Relaxed structures: Pnma Ni2Si(101) on I4/mmm Na2HgO2(110)

2 cells of Ni2Si(101) on 2 of Na2HgO2(110), with [010] along [1-1-1]; the film is strained by +4.9% and −4.9% in the plane and +0.4% along its normal. The learned potential PET-MAD placed the film on the substrate, for up to three pairs of terminations. DFT then relaxed up to 6 Å on each side of the interface, with the rest of the substrate held and the rest of the film rigid, and the same atoms of each slab alone.

The interface (16 Hg, 32 Na, 48 Ni, 32 O and 24 Si atoms), relaxed in r2SCAN+rVV10:
152
Lattice="2.3681 6.656 0 -9.4724 0 0 0 0 43.2" pbc="T T F"
Hg -4.729 6.654 6.618
Hg 0.007 6.654 6.618
O -7.105 1.974 6.679
O -2.368 1.974 6.679
Na -4.736 2.398 6.732
Na 0 2.398 6.732
Na -7.102 4.255 6.736
Na -2.365 4.255 6.736
O -4.735 4.679 6.682
O 0.002 4.679 6.682
O -4.737 1.984 9.086
O -0.001 1.984 9.086
Na -7.105 2.349 9.087
Na -2.369 2.349 9.087
Na -4.735 4.306 9.086
Na 0.001 4.306 9.086
O -7.104 4.67 9.091
O -2.367 4.67 9.091
Hg -7.101 6.655 9.084
Hg -2.365 6.655 9.084
Hg -7.104 0 11.462
Hg -2.368 0 11.462
O -7.104 1.995 11.462
O -2.368 1.995 11.462
Na -4.736 2.365 11.462
Na 0 2.365 11.462
Na -7.104 4.291 11.462
Na -2.368 4.291 11.462
O -4.736 4.661 11.462
O 0 4.661 11.462
Hg -4.736 0 13.831
Hg 0 0 13.831
O -4.736 1.995 13.831
O 0 1.995 13.831
Na -7.104 2.365 13.831
Na -2.368 2.365 13.831
Na -4.736 4.291 13.831
Na 0 4.291 13.831
O -7.104 4.661 13.831
O -2.368 4.661 13.831
Hg -7.104 0 16.199
Hg -2.368 0 16.199
O -7.104 1.995 16.199
O -2.368 1.995 16.199
Na -4.736 2.365 16.199
Na 0 2.365 16.199
Na -7.104 4.291 16.199
Na -2.368 4.291 16.199
O -4.736 4.661 16.199
O 0 4.661 16.199
Hg -4.736 0 18.567
Hg 0 0 18.567
O -4.736 1.995 18.567
O 0 1.995 18.567
Na -7.104 2.365 18.567
Na -2.368 2.365 18.567
Na -4.736 4.291 18.567
Na 0 4.291 18.567
O -7.104 4.661 18.567
O -2.368 4.661 18.567
O -7.115 1.965 20.791
Na -4.757 2.328 20.882
Na -0.018 2.261 20.922
Na -2.336 4.335 20.938
Na -7.132 4.396 20.947
Hg -4.728 6.64 20.941
O -4.728 4.65 21.012
O -2.393 1.994 21.063
O -0.001 4.614 21.073
Hg -0.009 6.629 21.161
Na -7.056 2.413 22.913
Na -2.864 2.573 23.293
Na -4.809 4.495 23.292
Na -0.073 4.018 23.442
Hg -4.791 0.039 23.531
O -8.884 1.516 23.604
O -5.04 2.097 23.554
O -7.097 4.527 23.56
O -2.313 4.646 23.688
Hg -1.626 0.287 24.111
Si -8.365 1.274 25.145
Si -7.167 4.634 25.178
Ni -5.888 2.034 25.476
Ni -2.33 4.532 25.712
Ni -4.868 5.705 25.76
Ni -3.443 1.218 26.075
Ni -0.989 2.064 26.057
Ni 0.245 5.409 26.06
Si -4.205 3.424 26.251
Si -5.327 0.031 26.407
Ni -8.215 3.107 26.456
Ni -7.048 6.481 26.515
Ni -6.111 4.173 27.218
Ni -7.263 0.911 27.333
Si -0.714 3.882 27.369
Si -1.866 0.573 27.569
Ni -2.639 2.813 27.801
Ni -1.395 6.011 27.853
Ni -5.118 1.947 27.988
Ni -3.925 5.198 28.02
Ni -0.035 1.786 28.377
Ni 1.147 5.055 28.383
Si -6.096 6.074 28.543
Si -7.311 2.794 28.558
Si -5.34 0.106 29.379
Si -4.145 3.42 29.423
Ni -3.121 1.085 29.573
Ni -1.924 4.378 29.594
Ni -7.558 0.977 29.99
Ni -6.361 4.307 29.99
Ni -0.536 0.075 30.105
Ni 0.652 3.399 30.14
Si -1.298 2.268 30.3
Si -0.123 5.6 30.283
Ni -5.4 2.01 30.627
Ni -4.207 5.351 30.629
Ni -3.187 3.019 31.427
Ni -2.002 6.347 31.427
Si -7.279 2.769 31.759
Si -6.095 6.097 31.759
Ni 0.253 1.633 31.877
Ni 1.437 4.961 31.877
Ni -2.187 0.735 31.95
Ni -1.003 4.063 31.95
Ni -6.647 0.631 32.416
Ni -5.463 3.959 32.416
Si -4.418 1.606 32.661
Si -3.234 4.934 32.661
Si -1.373 2.32 33.35
Si -0.189 5.648 33.35
Ni 0.854 3.305 33.628
Ni 2.038 6.633 33.628
Ni -3.619 3.192 34.053
Ni -2.435 6.52 34.053
Ni -6.033 2.281 34.195
Ni -4.849 5.609 34.195
Ni -2.623 0.91 34.545
Si -7.935 1.135 34.541
Ni -1.438 4.238 34.545
Si -6.751 4.463 34.541
Ni -0.422 1.92 35.389
Ni 0.762 5.248 35.389
Si -4.461 1.637 35.848
Si -3.277 4.965 35.848
Ni -6.326 0.454 35.995
Ni -7.728 2.968 35.973
Ni -5.142 3.782 35.995
Ni -6.544 6.296 35.973
Ni -2.549 2.8 36.298
Ni -1.365 6.128 36.298
Si -1.592 0.48 36.607
Si -0.408 3.808 36.607

The strained slab of Pnma Ni2Si(101) alone (48 Ni and 24 Si atoms), relaxed in r2SCAN+rVV10:
72
Lattice="2.3681 6.656 0 -9.4724 0 0 0 0 25.6" pbc="T T F"
Si -8.284 1.263 7.199
Si -7.1 4.591 7.199
Ni -6.134 2.278 7.447
Ni -4.95 5.606 7.447
Ni -3.566 1.312 7.74
Ni -2.382 4.64 7.74
Ni -0.927 2.092 7.781
Ni 0.257 5.42 7.781
Si -5.415 0.12 7.876
Si -4.231 3.448 7.876
Ni -8.251 3.142 8.413
Ni -7.067 6.47 8.413
Si -1.947 0.616 9.178
Ni -7.241 0.835 9.232
Si -0.763 3.944 9.178
Ni -6.057 4.163 9.232
Ni -2.679 2.808 9.528
Ni -1.495 6.136 9.528
Ni -5.088 1.895 9.755
Ni -3.904 5.223 9.755
Ni -0.1 1.777 10.183
Ni 1.084 5.105 10.183
Si -7.316 2.756 10.427
Si -6.132 6.084 10.427
Si -5.377 0.117 11.151
Si -4.193 3.445 11.151
Ni -3.128 1.085 11.318
Ni -1.944 4.413 11.318
Ni -7.609 0.987 11.836
Ni -6.425 4.315 11.836
Ni -0.6 0.099 11.921
Ni 0.584 3.427 11.921
Si -1.364 2.299 12.079
Si -0.18 5.627 12.079
Ni -5.437 2.033 12.394
Ni -4.253 5.361 12.394
Ni -3.254 3.049 13.215
Ni -2.07 6.377 13.215
Si -7.347 2.799 13.546
Si -6.163 6.127 13.546
Ni -2.255 0.765 13.738
Ni 0.185 1.663 13.665
Ni -1.071 4.093 13.738
Ni 1.369 4.991 13.665
Ni -6.715 0.661 14.203
Ni -5.531 3.989 14.203
Si -4.486 1.636 14.448
Si -3.302 4.964 14.448
Si -1.44 2.35 15.138
Si -0.256 5.678 15.138
Ni -0.398 0.007 15.415
Ni 0.786 3.336 15.415
Ni -3.687 3.222 15.841
Ni -2.503 6.55 15.841
Ni -6.1 2.312 15.982
Ni -4.916 5.639 15.982
Ni -2.69 0.94 16.332
Si -8.003 1.165 16.329
Ni -1.506 4.268 16.332
Si -6.819 4.493 16.329
Ni -0.49 1.95 17.177
Ni 0.694 5.278 17.177
Si -4.529 1.667 17.635
Si -3.345 4.995 17.635
Ni -6.394 0.484 17.783
Ni -7.796 2.998 17.76
Ni -5.21 3.812 17.783
Ni -6.612 6.326 17.76
Ni -2.617 2.83 18.085
Ni -1.433 6.158 18.085
Si -1.66 0.51 18.394
Si -0.476 3.838 18.394

The interface (16 Hg, 32 Na, 48 Ni, 32 O and 24 Si atoms), relaxed in r2SCAN+rVV10:
152
Lattice="2.3681 6.656 0 -9.4724 0 0 0 0 43.2" pbc="T T F"
Hg -4.729 6.654 6.726
Hg 0.007 6.654 6.726
O -7.105 1.974 6.787
O -2.368 1.974 6.787
Na -4.736 2.398 6.84
Na 0 2.398 6.84
Na -7.102 4.255 6.844
Na -2.365 4.255 6.844
O -4.735 4.679 6.79
O 0.002 4.679 6.79
O -4.737 1.984 9.194
O -0.001 1.984 9.194
Na -7.105 2.349 9.194
Na -2.369 2.349 9.194
Na -4.735 4.306 9.194
Na 0.001 4.306 9.194
O -7.104 4.67 9.199
O -2.367 4.67 9.199
Hg -7.101 6.655 9.192
Hg -2.365 6.655 9.192
Hg -7.104 0 11.57
Hg -2.368 0 11.57
O -7.104 1.995 11.57
O -2.368 1.995 11.57
Na -4.736 2.365 11.57
Na 0 2.365 11.57
Na -7.104 4.291 11.57
Na -2.368 4.291 11.57
O -4.736 4.661 11.57
O 0 4.661 11.57
Hg -4.736 0 13.938
Hg 0 0 13.938
O -4.736 1.995 13.938
O 0 1.995 13.938
Na -7.104 2.365 13.938
Na -2.368 2.365 13.938
Na -4.736 4.291 13.938
Na 0 4.291 13.938
O -7.104 4.661 13.938
O -2.368 4.661 13.938
Hg -7.104 0 16.306
Hg -2.368 0 16.306
O -7.104 1.995 16.306
O -2.368 1.995 16.306
Na -4.736 2.365 16.306
Na 0 2.365 16.306
Na -7.104 4.291 16.306
Na -2.368 4.291 16.306
O -4.736 4.661 16.306
O 0 4.661 16.306
Hg -4.736 0 18.675
Hg 0 0 18.675
O -4.736 1.995 18.675
O 0 1.995 18.675
Na -7.104 2.365 18.675
Na -2.368 2.365 18.675
Na -4.736 4.291 18.675
Na 0 4.291 18.675
O -7.104 4.661 18.675
O -2.368 4.661 18.675
Na -4.715 2.338 21.039
Na 0.011 2.383 20.968
Na -7.116 4.304 21.014
Na -2.408 4.324 21.006
Hg -7.022 0.012 21.08
Hg -2.469 0.011 21.067
O -7.033 2.016 21.113
O -2.397 2.017 21.07
O -4.711 4.665 21.078
O -0.098 4.659 21.121
Hg -0.024 0.055 22.678
Na -2.301 2.305 23.381
Na -4.838 4.313 23.373
Na -7.028 2.232 23.475
Na -0.058 4.454 23.466
O -4.605 2.022 23.664
Hg -2.314 6.648 23.665
O -7.135 4.481 23.8
O -2.59 4.636 23.837
O 0.11 2.233 23.924
Si -7.248 4.819 25.396
Si 0.249 1.879 25.518
Ni -4.475 2.039 25.642
Ni -3.225 4.932 25.678
Ni -2.036 2.79 26.099
Ni -1.074 0.176 26.189
Ni -1.186 6.286 26.174
Ni 0.304 4.009 26.366
Ni -5.751 6.366 26.395
Ni -7.073 2.69 26.513
Si -5.109 4.018 26.477
Si -5.911 0.519 26.6
Si -2.889 1.279 27.43
Si -1.714 4.538 27.454
Ni -0.543 2.133 27.815
Ni -3.917 5.355 28.048
Ni 0.425 5.619 28.043
Ni -5.064 2.169 28.081
Ni -7.505 1.153 28.31
Ni -6.361 4.529 28.282
Si -9.443 0.023 28.415
Si -8.256 3.38 28.469
Ni -1.76 6.49 28.733
Ni -2.854 3.116 28.773
Ni -1.88 0.866 29.565
Ni -0.71 4.108 29.576
Si -5.979 0.551 29.836
Si -4.776 3.878 29.81
Ni -6.692 2.731 30.083
Ni -5.518 6.046 30.083
Ni 0.307 1.85 30.161
Ni 1.468 5.186 30.184
Ni -4.164 1.744 30.518
Ni -2.972 5.076 30.516
Si -0.747 6.062 30.743
Si -1.927 2.725 30.817
Si -0.088 0.111 31.567
Si 1.096 3.439 31.567
Ni -7.354 1.095 31.816
Ni -6.17 4.423 31.816
Ni -2.305 0.982 32.209
Ni -1.121 4.31 32.209
Ni -4.733 0.071 32.276
Ni -3.549 3.399 32.276
Si -5.505 2.272 32.429
Si -4.321 5.6 32.429
Ni -0.114 2.018 32.788
Ni 1.07 5.346 32.788
Ni -7.381 3.014 33.581
Ni -6.197 6.342 33.581
Si -2.024 2.78 33.956
Si -0.84 6.108 33.956
Ni -6.374 0.717 34.119
Ni -3.977 1.645 34.056
Ni -5.19 4.045 34.119
Ni -2.793 4.973 34.056
Ni -1.3 0.613 34.427
Ni -0.116 3.941 34.427
Si -8.609 1.602 34.905
Si -7.425 4.93 34.905
Si -5.488 2.252 35.74
Si -4.304 5.58 35.74
Ni -4.631 0.004 35.838
Ni -3.447 3.332 35.838
Ni -0.978 2.392 36.137
Ni 0.206 5.72 36.137
Si -2.788 1.187 36.257
Ni -8.087 3.278 36.27
Si -1.604 4.515 36.257
Ni -6.903 6.606 36.27
Ni -7.076 0.964 36.499
Ni -5.892 4.292 36.499

The strained slab of Pnma Ni2Si(101) alone (48 Ni and 24 Si atoms), relaxed in r2SCAN+rVV10:
72
Lattice="2.3681 6.656 0 -9.4724 0 0 0 0 24" pbc="T T F"
Si 1.604 5.12 6.619
Ni -4.439 1.613 6.65
Ni -3.151 5.405 6.672
Si -8.545 1.603 6.816
Ni -0.807 6.068 6.774
Ni -0.989 0.597 6.99
Ni -2.38 2.945 6.971
Ni 0.08 3.643 6.999
Ni -6.867 3.064 7.233
Ni -5.825 5.999 7.242
Si -6.302 0.708 7.252
Si -4.616 3.819 7.351
Si -2.881 1.154 8.221
Si -1.694 4.609 8.248
Ni -0.693 2.21 8.75
Ni 0.549 5.525 8.711
Ni -5.152 2.08 8.973
Ni -3.951 5.483 8.992
Ni -7.581 1.222 9.069
Ni -6.357 4.53 9.087
Si 1.186 3.391 9.248
Si 0.001 0.053 9.26
Ni -2.939 3.132 9.527
Ni -1.721 6.463 9.595
Ni -1.925 0.817 10.381
Ni -0.739 4.166 10.368
Si -6.007 0.567 10.647
Si -4.816 3.888 10.625
Ni -6.747 2.75 10.898
Ni -5.564 6.077 10.903
Ni 0.25 1.873 11.001
Ni 1.448 5.191 10.999
Ni -4.189 1.757 11.352
Ni -3.005 5.077 11.352
Si -1.981 2.747 11.574
Si -0.772 6.061 11.618
Si -0.124 0.124 12.391
Si 1.06 3.453 12.391
Ni -7.39 1.109 12.639
Ni -6.205 4.437 12.639
Ni -2.341 0.995 13.033
Ni -1.157 4.323 13.033
Ni -4.769 0.085 13.1
Ni -3.584 3.413 13.1
Si -5.541 2.285 13.253
Si -4.357 5.613 13.253
Ni -0.149 2.031 13.612
Ni 1.034 5.359 13.612
Ni -7.417 3.027 14.404
Ni -6.233 6.355 14.404
Si -2.06 2.794 14.78
Si -0.876 6.122 14.78
Ni -6.41 0.73 14.943
Ni -4.013 1.659 14.88
Ni -5.226 4.058 14.943
Ni -2.828 4.987 14.88
Ni -1.336 0.626 15.251
Ni -0.152 3.954 15.251
Si -8.645 1.616 15.729
Si -7.46 4.944 15.729
Si -5.524 2.265 16.564
Si -4.34 5.593 16.564
Ni -4.667 0.017 16.662
Ni -3.483 3.345 16.662
Ni -1.013 2.405 16.961
Ni 0.171 5.733 16.961
Si -2.824 1.201 17.081
Ni -8.123 3.292 17.094
Si -1.64 4.529 17.081
Ni -6.939 6.62 17.094
Ni -7.112 0.977 17.323
Ni -5.928 4.305 17.323

The interface (16 Hg, 32 Na, 48 Ni, 32 O and 24 Si atoms), relaxed in r2SCAN+rVV10:
152
Lattice="2.3681 6.656 0 -9.4724 0 0 0 0 44.8" pbc="T T F"
Hg -4.729 6.654 7.244
Hg 0.007 6.654 7.244
O -7.105 1.974 7.305
O -2.368 1.974 7.305
O -4.735 4.679 7.308
O 0.002 4.679 7.308
Na -4.736 2.398 7.358
Na 0 2.398 7.358
Na -7.102 4.255 7.362
Na -2.365 4.255 7.362
O -4.737 1.984 9.712
O -0.001 1.984 9.712
Na -7.105 2.349 9.713
Na -2.369 2.349 9.713
Na -4.735 4.306 9.712
Na 0.001 4.306 9.712
O -7.104 4.67 9.717
O -2.367 4.67 9.717
Hg -7.101 6.655 9.71
Hg -2.365 6.655 9.71
Hg -7.104 0 12.088
Hg -2.368 0 12.088
O -7.104 1.995 12.088
O -2.368 1.995 12.088
Na -4.736 2.365 12.088
Na 0 2.365 12.088
Na -7.104 4.291 12.088
Na -2.368 4.291 12.088
O -4.736 4.661 12.088
O 0 4.661 12.088
Hg -4.736 0 14.457
Hg 0 0 14.457
O -4.736 1.995 14.457
O 0 1.995 14.457
Na -7.104 2.365 14.457
Na -2.368 2.365 14.457
Na -4.736 4.291 14.457
Na 0 4.291 14.457
O -7.104 4.661 14.457
O -2.368 4.661 14.457
Hg -7.104 0 16.825
Hg -2.368 0 16.825
O -7.104 1.995 16.825
O -2.368 1.995 16.825
Na -4.736 2.365 16.825
Na 0 2.365 16.825
Na -7.104 4.291 16.825
Na -2.368 4.291 16.825
O -4.736 4.661 16.825
O 0 4.661 16.825
Hg -4.736 0 19.193
Hg 0 0 19.193
O -4.736 1.995 19.193
O 0 1.995 19.193
Na -7.104 2.365 19.193
Na -2.368 2.365 19.193
Na -4.736 4.291 19.193
Na 0 4.291 19.193
O -7.104 4.661 19.193
O -2.368 4.661 19.193
Na -4.716 2.349 21.531
Na 0.053 2.307 21.538
Na -7.049 4.335 21.493
Na -2.346 4.308 21.499
O -0.059 4.635 21.531
O -2.334 1.967 21.635
O -4.624 4.662 21.586
Hg -0.032 6.622 21.621
Hg -7.015 0.007 21.657
O -7.07 2.007 21.67
O -7.062 4.741 23.686
Na 0.251 4.275 23.755
Na -2.311 2.14 23.892
Na -4.827 4.587 23.952
Hg -9.362 0.028 24.135
Na -6.953 2.455 24.052
Hg -5.006 0.06 24.233
O 0.239 2.051 24.434
O -1.735 4.107 24.843
O -4.433 2.657 24.911
Ni -3.074 3.395 26.178
Si -0.932 4.442 26.252
Ni 0.273 2.345 26.39
Ni -5.308 2.508 26.523
Ni -3.988 5.972 26.493
Ni -3.627 0.025 26.562
Si -1.827 1.336 26.623
Ni 1.072 5.681 26.764
Si -6.107 6.633 26.904
Si -7.284 3.477 26.988
Si -4.435 4.18 27.819
Si -5.439 0.721 27.893
Ni -2.185 4.97 28.073
Ni -3.391 1.871 28.206
Ni -7.681 1.613 28.367
Ni 0.423 4.011 28.447
Ni -0.623 0.777 28.504
Ni -6.608 5.035 28.489
Si -0.277 6.281 28.697
Si -1.472 2.904 28.792
Ni -5.601 2.718 29.054
Ni -4.391 6.025 29.13
Ni -4.513 0.33 29.922
Ni -3.367 3.707 29.904
Si -7.497 3.448 30.12
Si -8.645 0.114 30.199
Ni 1.238 5.628 30.347
Ni -2.355 1.381 30.439
Ni 0.1 2.286 30.379
Ni -1.16 4.716 30.412
Ni -6.805 1.307 30.825
Ni -5.64 4.602 30.833
Si -4.595 2.274 31.082
Si -3.395 5.59 31.126
Si -1.609 2.994 31.861
Si -0.425 6.322 31.861
Ni -0.578 0.668 32.127
Ni 0.606 3.996 32.127
Ni -4.984 0.529 32.526
Ni -3.801 3.857 32.526
Ni -6.212 2.944 32.585
Ni -5.028 6.272 32.585
Si -8.184 1.831 32.675
Si -7 5.16 32.675
Ni -2.797 1.568 33.125
Ni -1.613 4.896 33.125
Ni -0.591 2.571 33.891
Ni 0.593 5.899 33.891
Si -4.716 2.337 34.293
Si -3.532 5.665 34.293
Ni -9.065 0.284 34.351
Ni -6.694 1.212 34.373
Ni -7.881 3.612 34.351
Ni -5.51 4.54 34.373
Ni -3.982 0.165 34.78
Ni -2.798 3.493 34.78
Si -1.784 1.145 35.249
Si -0.6 4.473 35.249
Si -8.503 1.957 35.785
Si -7.319 5.285 35.785
Ni -6.183 2.897 36.124
Ni -4.999 6.225 36.124
Ni -3.636 1.933 36.465
Ni -2.452 5.261 36.465
Si -5.507 0.748 36.599
Ni -1.208 2.808 36.603
Si -4.323 4.076 36.599
Ni -0.023 6.136 36.603
Ni -0.167 0.493 36.991
Ni 1.017 3.821 36.991
Ni -7.422 1.492 37.625
Ni -6.238 4.82 37.625

The strained slab of Pnma Ni2Si(101) alone (48 Ni and 24 Si atoms), relaxed in r2SCAN+rVV10:
72
Lattice="2.3681 6.656 0 -9.4724 0 0 0 0 25.6" pbc="T T F"
Si -0.844 4.555 7.038
Si -1.827 1.153 7.088
Ni -3.705 0.035 7.28
Ni -2.568 3.241 7.283
Si -8.877 0.238 7.467
Ni -5.48 2.579 7.466
Ni -4.468 6.01 7.525
Ni -0.104 2.485 7.565
Ni 1.026 5.66 7.563
Si -7.503 3.483 7.685
Si -4.31 4.06 8.629
Si -5.475 0.697 8.657
Ni -2.246 5.106 8.893
Ni -7.665 1.541 9.004
Ni -3.405 1.764 8.967
Ni -6.46 5.051 9.038
Ni -0.773 0.771 9.31
Ni 0.426 4.096 9.328
Si -1.503 2.943 9.509
Si -0.322 6.264 9.511
Ni -5.576 2.675 9.937
Ni -4.364 5.986 9.996
Ni -4.529 0.329 10.729
Ni -3.351 3.675 10.707
Si -7.476 3.44 10.841
Si -8.663 0.114 10.854
Ni 0.095 2.288 11.122
Ni 1.276 5.614 11.126
Ni -2.357 1.384 11.241
Ni -1.165 4.701 11.225
Ni -6.851 1.296 11.617
Ni -5.672 4.607 11.622
Si -4.59 2.256 11.906
Si -3.382 5.568 11.942
Si -1.612 2.984 12.648
Si -0.428 6.312 12.648
Ni -0.58 0.658 12.914
Ni 0.604 3.986 12.914
Ni -4.987 0.519 13.312
Ni -3.803 3.847 13.312
Ni -6.215 2.934 13.371
Ni -5.03 6.262 13.371
Si -8.187 1.822 13.461
Si -7.003 5.15 13.461
Ni -2.799 1.558 13.911
Ni -1.615 4.886 13.911
Ni -0.594 2.561 14.677
Ni 0.59 5.889 14.677
Ni -9.067 0.274 15.137
Si -4.718 2.327 15.079
Ni -7.883 3.602 15.137
Si -3.534 5.655 15.079
Ni -6.696 1.203 15.16
Ni -5.512 4.531 15.16
Ni -3.985 0.156 15.566
Ni -2.801 3.484 15.566
Si -1.786 1.135 16.035
Si -0.602 4.464 16.035
Si -8.505 1.947 16.572
Si -7.321 5.275 16.572
Ni -6.185 2.887 16.911
Ni -5.001 6.215 16.911
Ni -3.638 1.923 17.252
Ni -2.454 5.251 17.252
Si -5.509 0.739 17.386
Ni -1.21 2.798 17.389
Si -4.325 4.066 17.386
Ni -0.026 6.126 17.389
Ni -0.169 0.483 17.777
Ni 1.015 3.812 17.777
Ni -7.424 1.482 18.411
Ni -6.24 4.811 18.411
